Relaxed structures: Fd-3m YRh2(100) on P4/mmm TiAl(001)

4 cells of YRh2(100) on 13 of TiAl(001), with [01-1] along [320]; the film is strained by −4.4% and −4.4% in the plane and +5.4% along its normal. The learned potential PET-MAD placed the film on the substrate, for up to three pairs of terminations. DFT then relaxed up to 6 Å on each side of the interface, with the rest of the substrate held and the rest of the film rigid, and the same atoms of each slab alone.

The interface (39 Al, 56 Rh, 39 Ti and 28 Y atoms), relaxed in r2SCAN+rVV10:
162
Lattice="-8.4186 -5.6124 0 5.6124 -8.4186 0 0 0 38.4" pbc="T T F"
Al -1.406 -12.627 6.892
Al -4.212 -9.821 6.892
Al -1.406 -9.821 6.892
Al 1.4 -9.821 6.892
Al -7.018 -7.015 6.892
Al -4.212 -7.015 6.892
Al -1.406 -7.015 6.892
Al 1.4 -7.015 6.892
Al 4.207 -7.015 6.892
Al -4.212 -4.209 6.892
Al -1.406 -4.209 6.892
Al 1.4 -4.209 6.892
Al -1.406 -1.402 6.892
Ti -2.808 -11.225 8.803
Ti -0.002 -11.225 8.803
Ti -5.614 -8.419 8.803
Ti -2.808 -8.419 8.803
Ti -0.002 -8.419 8.803
Ti 2.805 -8.419 8.803
Ti -5.614 -5.612 8.803
Ti -2.808 -5.612 8.803
Ti -0.002 -5.612 8.803
Ti 2.805 -5.612 8.803
Ti -2.808 -2.806 8.803
Ti -0.002 -2.806 8.803
Ti -0.001 0 8.803
Al -1.405 -12.628 10.842
Al -4.211 -9.822 10.842
Al -1.405 -9.822 10.842
Al 1.402 -9.822 10.842
Al -7.017 -7.016 10.842
Al -4.211 -7.016 10.842
Al -1.405 -7.016 10.842
Al 1.402 -7.016 10.842
Al 4.208 -7.016 10.842
Al -4.211 -4.209 10.842
Al -1.405 -4.209 10.842
Al 1.402 -4.209 10.842
Al -1.405 -1.403 10.842
Ti -2.823 -8.432 12.849
Ti 0.007 -8.415 12.837
Ti -5.621 -5.619 12.838
Ti 2.805 -5.618 12.812
Ti -0.002 -2.8 12.82
Ti -2.841 -11.253 12.886
Ti -0.001 -11.227 12.873
Ti -5.648 -8.44 12.903
Ti 2.813 -8.389 12.867
Ti -2.792 -5.595 12.851
Ti 0.034 -5.592 12.902
Ti -2.775 -2.778 12.89
Ti -0.007 -0.031 12.867
Al -1.429 -9.824 14.833
Al -4.211 -6.984 14.806
Al -1.402 -7.045 14.803
Al -4.191 -4.21 14.837
Al -1.415 -12.674 14.853
Al -4.253 -9.877 14.899
Al 1.41 -9.774 14.854
Al -7.046 -7.016 14.924
Al 1.434 -7.015 14.913
Al 4.172 -7.024 14.923
Al -1.359 -4.154 14.908
Al -1.368 -1.392 14.934
Al 1.404 -4.215 14.959
Ti -0.013 -11.229 16.716
Ti -2.788 -11.264 16.841
Ti -2.802 -8.366 16.773
Ti -5.515 -8.304 16.768
Ti -0.087 -5.752 16.772
Ti -2.8 -5.653 16.783
Ti -2.856 -2.757 16.839
Ti -0.087 -8.506 16.897
Ti 2.757 -8.396 16.931
Ti -8.373 -5.602 16.93
Ti -5.516 -5.536 16.916
Ti 2.627 -5.47 17.43
Ti 0.161 -2.948 17.369
Rh -1.43 -1.424 18.438
Rh 4.24 -6.988 18.49
Rh -4.159 -7.075 18.588
Rh -1.505 -6.925 18.594
Rh -1.209 -11.929 18.737
Rh 1.178 -10.497 18.731
Rh -6.028 -9.012 18.984
Rh 0.365 -4.981 18.982
Y -3.348 -10.043 19.646
Y 1.062 -7.7 19.706
Y -6.724 -6.314 19.709
Y -2.294 -3.94 19.664
Rh -0.697 -10.125 20.775
Rh 2.209 -5.254 20.813
Rh -4.955 -3.877 20.774
Rh -2.009 -7.941 20.93
Rh -3.648 -6.06 20.925
Rh 0.595 -3.174 20.877
Rh -0.867 -1.101 20.94
Rh 3.621 -7.344 20.99
Y -2.154 -12.487 21.78
Y 2.103 -9.936 21.795
Y -5.008 -8.348 21.86
Y -0.642 -5.662 21.858
Rh -4.57 -11.159 22.835
Rh -2.456 -9.77 22.799
Rh -0.304 -8.428 22.805
Rh -7.446 -6.984 22.816
Rh 1.775 -7.005 22.824
Rh -5.358 -5.576 22.799
Rh -3.204 -4.238 22.802
Rh -1.096 -2.841 22.838
Y -0.027 -11.213 23.785
Y 4.187 -8.405 23.817
Y -2.83 -7 23.809
Y 1.38 -4.194 23.811
Rh -2.832 -11.561 24.785
Rh -4.234 -9.456 24.786
Rh 1.377 -8.754 24.785
Rh -5.639 -7.351 24.785
Rh -0.024 -6.65 24.786
Rh -7.04 -5.246 24.786
Rh -1.429 -4.545 24.785
Rh -2.831 -2.44 24.786
Y -1.429 -9.105 25.772
Y 2.781 -6.299 25.772
Y -4.235 -4.896 25.772
Y -0.026 -2.089 25.772
Rh -3.188 -13.316 26.775
Rh -1.072 -11.907 26.77
Rh 1.021 -10.51 26.775
Rh -5.995 -9.107 26.775
Rh 3.138 -9.101 26.77
Rh -3.878 -7.698 26.77
Rh -1.785 -6.3 26.775
Rh 0.332 -4.892 26.77
Y -3.532 -10.508 27.69
Y 0.677 -7.702 27.69
Y -6.338 -6.299 27.69
Y -2.129 -3.493 27.69
Rh -0.731 -10.155 28.78
Rh -2.122 -8.062 28.773
Rh 3.479 -7.349 28.78
Rh -3.537 -5.946 28.78
Rh 2.088 -5.256 28.773
Rh -4.928 -3.853 28.773
Rh 0.673 -3.139 28.78
Rh -0.719 -1.047 28.773
Y -2.133 -12.616 29.552
Y 2.077 -9.81 29.552
Y -4.939 -8.407 29.552
Y -0.729 -5.601 29.552
Rh -4.546 -11.189 30.677
Rh -2.524 -9.833 30.675
Rh -0.337 -8.383 30.677
Rh -7.352 -6.979 30.677
Rh 1.686 -7.026 30.675
Rh -5.33 -5.623 30.675
Rh -3.143 -4.173 30.677
Rh -1.12 -2.817 30.675
Y -0.029 -11.216 31.558
Y 4.18 -8.41 31.558
Y -2.836 -7.007 31.558
Y 1.374 -4.201 31.558

The strained slab of Fd-3m YRh2(100) alone (56 Rh and 28 Y atoms), relaxed in r2SCAN+rVV10:
84
Lattice="-8.4186 -5.6124 0 5.6124 -8.4186 0 0 0 25.6" pbc="T T F"
Rh -3.187 -13.316 6.543
Rh -1.07 -11.904 6.542
Rh 1.022 -10.51 6.543
Rh -5.993 -9.106 6.543
Rh 3.139 -9.098 6.542
Rh -3.876 -7.695 6.542
Rh -1.784 -6.3 6.543
Rh 0.333 -4.889 6.542
Y -3.533 -10.506 7.113
Y 0.676 -7.7 7.113
Y -6.339 -6.297 7.113
Y -2.13 -3.491 7.113
Rh -0.735 -10.142 8.413
Rh -2.12 -8.064 8.412
Rh 3.474 -7.335 8.413
Rh -3.542 -5.932 8.413
Rh 2.089 -5.258 8.412
Rh -4.926 -3.855 8.412
Rh 0.668 -3.126 8.413
Rh -0.717 -1.049 8.412
Y -2.129 -12.61 9.239
Y 2.08 -9.804 9.239
Y -4.935 -8.401 9.239
Y -0.726 -5.595 9.239
Rh -4.563 -11.192 10.308
Rh -2.503 -9.819 10.308
Rh -0.353 -8.386 10.308
Rh -7.369 -6.983 10.308
Rh 1.706 -7.013 10.308
Rh -5.309 -5.61 10.308
Rh -3.16 -4.177 10.308
Rh -1.1 -2.804 10.308
Y -0.025 -11.207 11.253
Y 4.185 -8.401 11.253
Y -2.831 -6.998 11.253
Y 1.379 -4.192 11.253
Rh -2.831 -11.558 12.298
Rh -4.233 -9.453 12.299
Rh 1.378 -8.752 12.298
Rh -5.637 -7.349 12.298
Rh -0.023 -6.647 12.299
Rh -7.039 -5.244 12.299
Rh -1.428 -4.543 12.298
Rh -2.83 -2.438 12.299
Y -1.428 -9.103 13.284
Y 2.782 -6.296 13.284
Y -4.234 -4.893 13.284
Y -0.025 -2.087 13.284
Rh -3.187 -13.314 14.288
Rh -1.07 -11.905 14.283
Rh 1.022 -10.507 14.288
Rh -5.993 -9.104 14.288
Rh 3.139 -9.099 14.283
Rh -3.877 -7.696 14.283
Rh -1.784 -6.298 14.288
Rh 0.333 -4.89 14.283
Y -3.531 -10.506 15.203
Y 0.678 -7.7 15.203
Y -6.337 -6.297 15.203
Y -2.128 -3.491 15.203
Rh -0.73 -10.153 16.293
Rh -2.121 -8.06 16.285
Rh 3.48 -7.346 16.293
Rh -3.536 -5.943 16.293
Rh 2.089 -5.254 16.285
Rh -4.927 -3.85 16.285
Rh 0.674 -3.137 16.293
Rh -0.718 -1.044 16.285
Y -2.131 -12.614 17.064
Y 2.078 -9.808 17.064
Y -4.938 -8.405 17.064
Y -0.728 -5.598 17.064
Rh -4.545 -11.186 18.19
Rh -2.522 -9.83 18.188
Rh -0.336 -8.38 18.19
Rh -7.351 -6.977 18.19
Rh 1.687 -7.024 18.188
Rh -5.329 -5.621 18.188
Rh -3.142 -4.171 18.19
Rh -1.119 -2.815 18.188
Y -0.028 -11.214 19.071
Y 4.181 -8.408 19.071
Y -2.835 -7.005 19.071
Y 1.375 -4.199 19.071

The interface (39 Al, 56 Rh, 39 Ti and 28 Y atoms), relaxed in r2SCAN+rVV10:
162
Lattice="-8.4186 -5.6124 0 5.6124 -8.4186 0 0 0 38.4" pbc="T T F"
Ti -2.811 -11.226 6.977
Ti -0.005 -11.226 6.977
Ti -5.617 -8.42 6.977
Ti -2.811 -8.42 6.977
Ti -0.005 -8.42 6.977
Ti 2.801 -8.42 6.977
Ti 5.608 -8.42 6.977
Ti -5.617 -5.614 6.977
Ti -2.811 -5.614 6.977
Ti -0.005 -5.614 6.977
Ti 2.801 -5.614 6.977
Ti -2.811 -2.808 6.977
Ti -0.005 -2.808 6.977
Al -1.404 -12.625 8.896
Al -4.21 -9.819 8.896
Al -1.404 -9.819 8.896
Al 1.402 -9.819 8.896
Al -7.017 -7.013 8.896
Al -4.211 -7.013 8.896
Al -1.404 -7.013 8.896
Al 1.402 -7.013 8.896
Al 4.208 -7.013 8.896
Al -4.21 -4.207 8.896
Al -1.404 -4.207 8.896
Al 1.402 -4.207 8.896
Al -1.404 -1.4 8.896
Ti -2.808 -11.225 10.915
Ti -0.001 -11.225 10.915
Ti -5.614 -8.419 10.915
Ti -2.808 -8.419 10.915
Ti -0.001 -8.419 10.915
Ti 2.805 -8.419 10.915
Ti -5.614 -5.612 10.915
Ti -2.808 -5.612 10.915
Ti -0.001 -5.612 10.915
Ti 2.805 -5.612 10.915
Ti -2.808 -2.806 10.915
Ti -0.001 -2.806 10.915
Ti -0.001 0 10.915
Al -1.396 -12.629 12.945
Al -4.205 -9.822 12.945
Al 1.381 -9.827 12.946
Al -7 -6.998 12.928
Al -4.206 -7.023 12.945
Al 1.397 -7.008 12.94
Al 4.208 -7.011 12.932
Al -4.218 -4.201 12.944
Al -1.404 -4.215 12.928
Al 1.421 -4.222 12.93
Al -1.407 -1.399 12.924
Al -1.409 -9.815 12.96
Al -1.408 -7.029 12.951
Ti 2.797 -8.414 14.925
Ti -2.807 -5.601 14.948
Ti 0.026 -2.798 14.898
Ti -2.818 -11.253 14.957
Ti -0.015 -11.226 15.038
Ti -5.627 -8.421 14.962
Ti -0.005 -8.399 15.016
Ti 5.605 -8.422 14.996
Ti -5.597 -5.614 15.02
Ti 0.022 -5.583 14.986
Ti -2.787 -2.805 14.98
Ti -2.846 -8.433 15.086
Ti 2.831 -5.634 15.055
Al -1.446 -6.929 16.937
Al -1.303 -4.151 16.932
Al -1.426 -1.42 16.901
Al -1.444 -12.686 17.005
Al -1.487 -9.881 16.999
Al 1.426 -9.8 16.953
Al -7.002 -7.019 16.968
Al -4.238 -6.99 17.035
Al -4.129 -4.19 17.046
Al 1.441 -4.168 16.956
Al -4.231 -9.868 17.05
Al 4.187 -7.117 17.056
Al 1.437 -7.003 17.052
Rh -0.009 -11.168 18.405
Rh -0.136 -8.315 18.4
Rh -2.881 -8.471 18.495
Rh -5.618 -5.562 18.546
Rh 0.052 -5.451 18.527
Rh 2.855 -5.609 18.574
Rh -2.541 -2.773 18.568
Rh -0.117 -0.335 18.573
Y -2.519 -5.552 19.391
Y -2.764 -11.799 19.613
Y -5.741 -8.273 19.552
Y 1.77 -9.204 19.887
Rh -0.37 -3.064 20.363
Rh -1.27 -9.641 20.575
Rh -0.016 -11.91 20.834
Rh 1.372 -4.889 20.781
Rh 4.286 -9.149 20.903
Rh 2.918 -6.872 20.871
Rh -3.021 -7.842 20.978
Rh -4.555 -5.712 20.991
Y -0.176 -7.151 21.454
Y -7.188 -5.956 21.614
Y -2.877 -3.203 21.756
Y -4.308 -10.12 21.899
Rh 1.591 -3.077 22.646
Rh -1.815 -11.482 22.682
Rh 0.31 -10.066 22.666
Rh -0.497 -4.517 22.662
Rh 2.389 -8.688 22.776
Rh 4.526 -7.309 22.78
Rh -2.593 -5.94 22.75
Rh -4.699 -7.354 22.882
Y -2.113 -8.711 23.703
Y 1.93 -5.94 23.699
Y -5.062 -4.508 23.74
Y -0.797 -1.733 23.716
Rh -2.223 -13.288 24.706
Rh -3.625 -11.183 24.707
Rh 1.986 -10.482 24.706
Rh -5.03 -9.079 24.706
Rh 0.585 -8.377 24.707
Rh -6.431 -6.974 24.707
Rh -0.82 -6.272 24.706
Rh -2.222 -4.167 24.707
Y -0.82 -10.832 25.692
Y 3.39 -8.026 25.692
Y -3.626 -6.623 25.692
Y 0.583 -3.817 25.692
Rh -3.269 -9.425 26.691
Rh -1.176 -8.028 26.696
Rh 0.94 -6.619 26.691
Rh -6.075 -5.216 26.691
Rh 3.033 -5.221 26.696
Rh -3.982 -3.818 26.696
Rh -1.866 -2.41 26.691
Rh 0.227 -1.012 26.696
Y -2.923 -12.236 27.611
Y 1.286 -9.43 27.611
Y -5.729 -8.026 27.611
Y -1.52 -5.22 27.611
Rh -0.122 -11.882 28.701
Rh -1.513 -9.789 28.694
Rh 4.088 -9.076 28.701
Rh -2.928 -7.673 28.701
Rh 2.696 -6.983 28.694
Rh -4.319 -5.58 28.694
Rh 1.281 -4.867 28.701
Rh -0.11 -2.774 28.694
Y -4.33 -10.134 29.472
Y -0.121 -7.328 29.472
Y -7.136 -5.925 29.472
Y -2.927 -3.119 29.472
Rh -1.915 -11.56 30.596
Rh 0.272 -10.11 30.598
Rh 2.295 -8.754 30.596
Rh -4.721 -7.351 30.596
Rh 4.481 -7.304 30.598
Rh -2.534 -5.901 30.598
Rh -0.512 -4.544 30.596
Rh 1.675 -3.094 30.598
Y -2.227 -8.734 31.479
Y 1.983 -5.928 31.479
Y -5.033 -4.525 31.479
Y -0.824 -1.719 31.479

The interface (39 Al, 56 Rh, 39 Ti and 28 Y atoms), relaxed in r2SCAN+rVV10:
162
Lattice="-8.4186 -5.6124 0 5.6124 -8.4186 0 0 0 38.4" pbc="T T F"
Al -1.406 -12.627 6.696
Al -4.212 -9.821 6.696
Al -1.406 -9.821 6.696
Al 1.4 -9.821 6.696
Al -7.018 -7.015 6.696
Al -4.212 -7.015 6.696
Al -1.406 -7.015 6.696
Al 1.4 -7.015 6.696
Al 4.207 -7.015 6.696
Al -4.212 -4.209 6.696
Al -1.406 -4.209 6.696
Al 1.4 -4.209 6.696
Al -1.406 -1.402 6.696
Ti -2.808 -11.225 8.607
Ti -0.002 -11.225 8.607
Ti -5.614 -8.419 8.607
Ti -2.808 -8.419 8.607
Ti -0.002 -8.419 8.607
Ti 2.805 -8.419 8.607
Ti -5.614 -5.612 8.607
Ti -2.808 -5.612 8.607
Ti -0.002 -5.612 8.607
Ti 2.805 -5.612 8.607
Ti -2.808 -2.806 8.607
Ti -0.002 -2.806 8.607
Ti -0.001 0 8.607
Al -1.405 -12.628 10.647
Al -4.211 -9.822 10.647
Al -1.405 -9.822 10.647
Al 1.402 -9.822 10.647
Al -7.017 -7.016 10.647
Al -4.211 -7.016 10.647
Al -1.405 -7.016 10.647
Al 1.402 -7.016 10.647
Al 4.208 -7.016 10.647
Al -4.211 -4.209 10.647
Al -1.405 -4.209 10.647
Al 1.402 -4.209 10.647
Al -1.405 -1.403 10.647
Ti -0.032 -11.216 12.645
Ti -5.623 -5.641 12.648
Ti -2.809 -2.795 12.606
Ti 0.012 -2.794 12.583
Ti -2.808 -14.009 12.653
Ti -2.817 -11.198 12.748
Ti -5.614 -8.465 12.701
Ti -2.84 -8.435 12.747
Ti -0.033 -8.41 12.674
Ti 2.8 -8.395 12.681
Ti -2.806 -5.61 12.679
Ti 0.035 -5.594 12.675
Ti 2.84 -5.601 12.672
Al 1.376 -9.861 14.6
Al -7.02 -7.06 14.641
Al -4.263 -4.196 14.575
Al -1.383 -4.117 14.591
Al -1.358 -1.425 14.575
Al -1.365 -12.616 14.686
Al -4.262 -7.02 14.704
Al -1.401 -6.984 14.659
Al 1.43 -6.964 14.675
Al 4.21 -7.006 14.742
Al 1.376 -4.193 14.715
Al -1.376 -9.827 14.796
Al -4.291 -9.829 14.922
Ti 2.819 -8.655 16.505
Ti -2.825 -5.374 16.487
Ti 0.146 -8.334 16.62
Ti -5.596 -5.604 16.616
Ti -0.126 -5.489 16.57
Ti 0.088 -0.145 16.59
Ti -2.823 -8.197 16.724
Ti -2.712 -11.339 16.803
Ti 0.519 -11.348 16.917
Ti -6.117 -8.369 16.982
Ti 2.574 -5.903 17.088
Ti -0.909 -2.619 17.119
Rh -4.284 -9.792 17.97
Rh -1.431 -12.686 18.309
Rh 2.035 -9.963 18.334
Rh -1.531 -6.534 18.265
Rh 0.932 -1.481 18.546
Rh 1.148 -7.335 18.598
Ti -2.733 -3.841 18.843
Y -1.1 -9.79 19.116
Y 4.024 -8.019 19.271
Y -4.113 -6.701 19.343
Y 0.664 -4.516 19.388
Rh -4.865 -3.848 19.778
Rh -1.299 -2.359 20.001
Rh 3.106 -5.32 20.191
Rh -3.398 -9.246 20.417
Rh -0.826 -7.565 20.593
Rh -6.661 -5.579 20.609
Y 1.494 -9.406 21.135
Y -2.735 -11.955 21.342
Y -5.98 -8.148 21.378
Y -1.731 -5.196 21.466
Rh 4.195 -9.08 22.228
Rh 2.768 -6.976 22.161
Rh -4.466 -5.525 22.229
Rh -0.053 -11.746 22.256
Rh -1.461 -9.612 22.284
Rh -3.007 -7.596 22.344
Rh 1.286 -4.962 22.27
Rh -0.204 -2.831 22.287
Y -4.335 -10.066 23.296
Y -0.064 -7.307 23.292
Y -7.18 -5.862 23.346
Y -2.983 -3.037 23.335
Rh -1.869 -11.443 24.226
Rh 0.251 -10.063 24.244
Rh 2.372 -8.688 24.186
Rh -4.744 -7.268 24.235
Rh 4.445 -7.233 24.166
Rh -0.505 -4.51 24.246
Rh 1.605 -3.104 24.231
Rh -2.65 -5.834 24.257
Y -2.244 -8.676 25.236
Y 1.965 -5.869 25.236
Y -5.051 -4.466 25.236
Y -0.841 -1.66 25.236
Rh -2.245 -13.236 26.221
Rh -3.646 -11.131 26.222
Rh 1.964 -10.43 26.221
Rh -5.051 -9.027 26.221
Rh 0.563 -8.325 26.222
Rh -6.452 -6.922 26.222
Rh -0.842 -6.22 26.221
Rh -2.243 -4.116 26.222
Y -0.819 -10.764 27.209
Y 3.39 -7.958 27.209
Y -3.625 -6.555 27.209
Y 0.584 -3.749 27.209
Rh -3.302 -9.376 28.209
Rh -1.185 -7.97 28.218
Rh 0.907 -6.57 28.209
Rh -6.108 -5.167 28.209
Rh 3.025 -5.164 28.218
Rh -3.991 -3.76 28.218
Rh -1.899 -2.361 28.209
Rh 0.219 -0.954 28.218
Y -2.889 -12.143 29.151
Y 1.32 -9.336 29.151
Y -5.695 -7.933 29.151
Y -1.486 -5.127 29.151
Rh -0.105 -11.8 30.119
Rh -1.501 -9.716 30.113
Rh 4.105 -8.994 30.119
Rh -2.911 -7.59 30.119
Rh 2.709 -6.91 30.113
Rh -4.307 -5.507 30.113
Rh 1.299 -4.784 30.119
Rh -0.097 -2.701 30.113
Y -4.243 -10.004 31.237
Y -0.034 -7.197 31.237
Y -7.05 -5.794 31.237
Y -2.84 -2.988 31.237
Rh -3.66 -12.657 31.737
Rh 0.55 -9.851 31.737
Rh -6.466 -8.448 31.737
Rh -2.256 -5.642 31.737

The strained slab of Fd-3m YRh2(100) alone (56 Rh and 28 Y atoms), relaxed in r2SCAN+rVV10:
84
Lattice="-8.4186 -5.6124 0 5.6124 -8.4186 0 0 0 26.88" pbc="T T F"
Rh -2.466 -12.882 6.939
Rh 1.743 -10.074 6.939
Rh -5.271 -8.673 6.938
Rh -1.063 -5.866 6.939
Y -0.948 -10.597 7.413
Y 3.259 -7.787 7.412
Y -3.755 -6.386 7.413
Y 0.454 -3.579 7.413
Rh -3.342 -9.309 8.574
Rh -1.215 -7.89 8.577
Rh 0.867 -6.502 8.574
Rh -6.148 -5.1 8.574
Rh 2.993 -5.083 8.577
Rh -4.022 -3.68 8.576
Rh -1.939 -2.293 8.574
Rh 0.187 -0.874 8.577
Y -2.998 -12.08 9.489
Y 1.212 -9.274 9.489
Y -5.803 -7.871 9.489
Y -1.594 -5.064 9.488
Rh -0.155 -11.785 10.48
Rh -1.546 -9.696 10.466
Rh 4.055 -8.981 10.483
Rh -2.962 -7.576 10.48
Rh 2.664 -6.892 10.463
Rh -4.352 -5.486 10.466
Rh 1.249 -4.772 10.483
Rh -0.142 -2.682 10.463
Y -4.373 -10.02 11.454
Y -0.164 -7.213 11.454
Y -7.179 -5.81 11.454
Y -2.97 -3.004 11.453
Rh -1.907 -11.441 12.459
Rh 0.205 -10.032 12.451
Rh 2.302 -8.635 12.459
Rh -4.713 -7.232 12.459
Rh 4.414 -7.225 12.451
Rh -2.601 -5.822 12.45
Rh -0.504 -4.425 12.459
Rh 1.608 -3.016 12.451
Y -2.261 -8.632 13.441
Y 1.948 -5.825 13.441
Y -5.068 -4.422 13.441
Y -0.858 -1.616 13.441
Rh -2.262 -13.192 14.427
Rh -3.663 -11.087 14.427
Rh 1.947 -10.386 14.427
Rh -5.068 -8.983 14.427
Rh 0.546 -8.281 14.427
Rh -6.47 -6.878 14.427
Rh -0.859 -6.176 14.427
Rh -2.26 -4.072 14.427
Y -0.836 -10.72 15.414
Y 3.373 -7.914 15.414
Y -3.643 -6.511 15.414
Y 0.567 -3.705 15.414
Rh -3.319 -9.332 16.414
Rh -1.202 -7.926 16.423
Rh 0.89 -6.526 16.414
Rh -6.125 -5.123 16.414
Rh 3.008 -5.119 16.423
Rh -4.008 -3.716 16.423
Rh -1.916 -2.316 16.414
Rh 0.201 -0.91 16.423
Y -2.906 -12.098 17.356
Y 1.303 -9.292 17.356
Y -5.712 -7.889 17.356
Y -1.503 -5.083 17.356
Rh -0.122 -11.756 18.324
Rh -1.518 -9.672 18.318
Rh 4.088 -8.949 18.324
Rh -2.928 -7.546 18.324
Rh 2.692 -6.866 18.318
Rh -4.324 -5.463 18.318
Rh 1.282 -4.74 18.324
Rh -0.115 -2.657 18.318
Y -4.26 -9.96 19.443
Y -0.051 -7.153 19.443
Y -7.067 -5.75 19.443
Y -2.857 -2.944 19.443
Rh -3.677 -12.613 19.942
Rh 0.533 -9.807 19.942
Rh -6.483 -8.404 19.942
Rh -2.274 -5.598 19.942
